Relaxed surfaces of OsFe8Si9Be6 (Cmmm)

Miller indices refer to the conventional cell with roughly a = 11.9 Å, b = 4.0 Å, c = 10.1 Å. A slab's termination, or an adsorbate's site, needn't be the most stable one. Unless it was free, the lattice is the bulk crystal's, which may come from another functional.

A (010) slab (36 Be, 48 Fe, 6 Os and 54 Si atoms), relaxed in r2SCAN:
144
Lattice="10.129 0 0 0 11.8895 0 0 0 24.2935" pbc="T T F"
Si 1.346 5.945 7.007
Si 8.783 5.945 7.007
Si 1.414 2.042 7.14
Si 8.715 2.042 7.14
Si 1.414 9.847 7.14
Si 8.715 9.847 7.14
Os 0 0 7.221
Be 2.616 0 7.167
Si 5.064 0 7.202
Be 7.513 0 7.167
Be 2.61 4.007 7.16
Si 5.064 3.96 7.18
Be 7.519 4.007 7.16
Be 2.61 7.883 7.16
Si 5.064 7.929 7.18
Be 7.519 7.883 7.16
Fe 3.778 1.987 7.272
Fe 6.351 1.987 7.272
Fe 0 3.944 7.296
Fe 3.792 5.945 7.252
Fe 6.337 5.945 7.252
Fe 0 7.946 7.296
Fe 3.778 9.902 7.272
Fe 6.351 9.902 7.272
Be 2.649 5.945 9.105
Be 7.48 5.945 9.105
Si 1.387 0 9.156
Fe 3.716 0 9.196
Fe 6.413 0 9.196
Si 8.742 0 9.156
Fe 0 1.989 9.2
Be 2.692 1.965 9.166
Si 5.064 1.986 9.212
Be 7.437 1.965 9.166
Si 1.366 3.892 9.167
Si 8.763 3.892 9.167
Fe 3.71 3.959 9.183
Fe 6.419 3.959 9.183
Os 0 5.945 9.18
Si 5.064 5.945 9.198
Fe 3.71 7.93 9.183
Fe 6.419 7.93 9.183
Si 1.366 7.998 9.167
Si 8.763 7.998 9.167
Fe 0 9.901 9.2
Be 2.692 9.925 9.166
Si 5.064 9.904 9.212
Be 7.437 9.925 9.166
Be 2.693 3.974 11.148
Si 5.064 3.963 11.15
Be 7.436 3.974 11.148
Si 1.421 5.945 11.133
Fe 3.723 5.945 11.148
Fe 6.406 5.945 11.148
Si 8.708 5.945 11.133
Be 2.693 7.916 11.148
Si 5.064 7.927 11.15
Be 7.436 7.916 11.148
Os 0 0 11.172
Be 2.663 0 11.158
Si 5.064 0 11.169
Be 7.466 0 11.158
Si 1.387 2.045 11.156
Fe 3.723 1.983 11.164
Fe 6.406 1.983 11.164
Si 8.742 2.045 11.156
Fe 0 3.938 11.163
Fe 0 7.952 11.163
Si 1.387 9.844 11.156
Si 8.742 9.844 11.156
Fe 3.723 9.906 11.164
Fe 6.406 9.906 11.164
Fe 3.723 0 13.145
Fe 6.406 0 13.145
Fe 0 2.007 13.131
Be 2.693 1.971 13.146
Si 5.064 1.982 13.144
Be 7.436 1.971 13.146
Si 1.387 3.899 13.138
Si 8.742 3.899 13.138
Fe 3.723 3.961 13.13
Fe 6.406 3.961 13.13
Os 0 5.945 13.122
Be 2.663 5.945 13.136
Si 5.064 5.945 13.124
Be 7.466 5.945 13.136
Fe 3.723 7.928 13.13
Fe 6.406 7.928 13.13
Si 1.387 7.99 13.138
Si 8.742 7.99 13.138
Fe 0 9.882 13.131
Be 2.693 9.918 13.146
Si 5.064 9.908 13.144
Be 7.436 9.918 13.146
Si 1.421 0 13.16
Si 8.708 0 13.16
Os 0 0 15.114
Si 5.064 0 15.095
Fe 3.71 1.986 15.11
Fe 6.419 1.986 15.11
Si 1.366 2.053 15.127
Si 8.763 2.053 15.127
Fe 0 3.956 15.093
Be 2.692 3.98 15.127
Si 5.064 3.959 15.082
Be 7.437 3.98 15.127
Si 1.387 5.945 15.137
Fe 3.716 5.945 15.098
Fe 6.413 5.945 15.098
Si 8.742 5.945 15.137
Fe 0 7.934 15.093
Be 2.692 7.909 15.127
Si 5.064 7.93 15.082
Be 7.437 7.909 15.127
Si 1.366 9.837 15.127
Si 8.763 9.837 15.127
Fe 3.71 9.904 15.11
Fe 6.419 9.904 15.11
Be 2.649 0 15.189
Be 7.48 0 15.189
Fe 3.792 0 17.041
Fe 6.337 0 17.041
Fe 0 2.001 16.998
Fe 3.778 3.958 17.022
Fe 6.351 3.958 17.022
Fe 3.778 7.932 17.022
Fe 6.351 7.932 17.022
Fe 0 9.888 16.998
Be 2.61 1.938 17.133
Be 7.519 1.938 17.133
Si 5.064 1.984 17.113
Os 0 5.945 17.072
Be 2.616 5.945 17.127
Si 5.064 5.945 17.092
Be 7.513 5.945 17.127
Si 5.064 9.905 17.113
Be 2.61 9.951 17.133
Be 7.519 9.951 17.133
Si 1.414 3.903 17.154
Si 8.715 3.903 17.154
Si 1.414 7.987 17.154
Si 8.715 7.987 17.154
Si 1.346 0 17.286
Si 8.783 0 17.286

A (100) slab (12 Be, 16 Fe, 2 Os and 18 Si atoms), relaxed in r2SCAN with the first 16 atoms held:
48
Lattice="3.9654 0 0 0 10.129 0 0 0 24.2987" pbc="T T F"
Fe 0 0 11.134
Si 1.983 1.397 11.087
Si 0 5.064 11.15
Si 1.983 8.732 11.087
Be 0 2.71 11.164
Fe 1.983 3.726 11.151
Fe 1.983 6.403 11.151
Be 0 7.419 11.164
Os 1.983 0 13.135
Si 0 1.43 13.135
Be 1.983 2.682 13.135
Fe 0 3.729 13.135
Si 1.983 5.064 13.135
Fe 0 6.4 13.135
Be 1.983 7.447 13.135
Si 0 8.699 13.135
Si 1.983 1.455 7.083
Si 1.983 8.674 7.083
Os 0 0 7.247
Be 0 2.624 7.186
Si 0 5.064 7.186
Be 0 7.505 7.186
Fe 1.983 3.791 7.272
Fe 1.983 6.338 7.272
Be 1.983 2.685 9.136
Be 1.983 7.444 9.136
Fe 1.983 0 9.207
Si 0 1.362 9.22
Fe 0 3.714 9.194
Si 1.983 5.064 9.211
Fe 0 6.415 9.194
Si 0 8.767 9.22
Fe 0 0 15.106
Be 0 2.679 15.141
Fe 1.983 3.712 15.112
Si 0 5.064 15.099
Fe 1.983 6.416 15.112
Be 0 7.45 15.141
Si 1.983 1.369 15.18
Si 1.983 8.76 15.18
Fe 1.983 0 16.992
Fe 0 3.771 17.031
Fe 0 6.358 17.031
Si 0 1.356 17.129
Be 1.983 2.605 17.143
Si 1.983 5.064 17.104
Be 1.983 7.524 17.143
Si 0 8.773 17.129

A (401) slab (24 Be, 32 Fe, 4 Os and 36 Si atoms), relaxed in r2SCAN with the first 37 atoms held:
96
Lattice="3.9654 0 0 1.9827 21.1122 0 0 0 26.777" pbc="T T F"
Be 1.983 5.471 11.292
Fe 1.983 12.179 11.391
Fe 1.983 18.875 11.469
Fe 3.965 4.467 11.586
Be 3.965 11.2 11.664
Si 3.965 17.522 11.817
Si 1.983 3.186 11.962
Si 1.983 9.962 12.108
Fe 3.965 1.904 12.338
Be 1.983 16.283 12.26
Fe 3.965 8.609 12.456
Fe 3.965 15.304 12.534
Be 1.983 0.9 12.633
Si 1.983 7.282 12.894
Si 1.983 14.02 12.91
Si 1.983 20.811 12.986
Be 3.965 6 13.19
Fe 3.965 12.736 13.288
Os 3.965 19.438 13.389
Fe 1.983 5.028 13.489
Be 1.983 11.764 13.587
Si 1.983 18.066 13.791
Si 3.965 3.745 13.867
Si 3.965 10.483 13.883
Be 3.965 16.864 14.144
Fe 1.983 2.46 14.243
Fe 1.983 9.156 14.321
Fe 1.983 15.86 14.439
Be 3.965 1.481 14.517
Si 3.965 7.803 14.669
Si 3.965 14.579 14.815
Si 1.983 0.243 14.96
Be 1.983 6.564 15.113
Fe 1.983 13.297 15.191
Fe 1.983 20.002 15.308
Fe 3.965 5.585 15.386
Be 3.965 12.293 15.485
Si 3.965 5.389 7.312
Be 1.983 4.114 7.429
Os 1.983 17.612 7.785
Fe 3.965 3.213 7.896
Si 1.983 1.954 8.109
Si 3.965 16.374 8.08
Be 1.983 15.242 8.466
Fe 3.965 0.853 8.62
Fe 3.965 7.211 8.695
Fe 3.965 14.167 8.825
Be 3.965 20.841 8.79
Si 1.983 6.13 8.944
Si 1.983 12.911 9.102
Si 1.983 19.639 9.102
Be 3.965 4.9 9.479
Fe 3.965 11.729 9.539
Fe 3.965 18.294 9.639
Fe 1.983 3.889 9.696
Be 1.983 10.62 9.788
Si 3.965 9.42 9.9
Si 3.965 2.614 10.131
Si 1.983 17.026 10.051
Be 3.965 15.736 10.331
Fe 1.983 1.311 10.462
Os 1.983 8.059 10.513
Be 3.965 0.306 10.731
Fe 1.983 14.759 10.667
Si 3.965 6.714 10.956
Si 3.965 20.164 11.017
Si 3.965 13.482 11.054
Si 1.983 4.284 15.71
Si 3.965 18.707 15.745
Si 1.983 11.049 15.822
Be 1.983 17.458 16.042
Fe 3.965 3.011 16.123
Os 3.965 9.701 16.269
Fe 3.965 16.465 16.32
Be 1.983 2.039 16.376
Si 1.983 15.155 16.651
Si 3.965 0.693 16.834
Si 1.983 8.338 16.884
Be 3.965 7.142 16.992
Fe 3.965 13.88 17.079
Fe 3.965 20.591 17.127
Fe 1.983 6.015 17.229
Be 1.983 12.868 17.299
Si 1.983 19.242 17.615
Si 3.965 4.874 17.705
Si 3.965 11.638 17.83
Fe 1.983 3.604 17.944
Be 3.965 18.1 18.007
Fe 1.983 10.559 18.083
Fe 1.983 16.922 18.151
Be 3.965 2.64 18.335
Si 1.983 1.357 18.5
Si 3.965 15.822 18.654
Fe 1.983 14.554 18.884
Be 3.965 13.661 19.347
Si 1.983 12.379 19.467
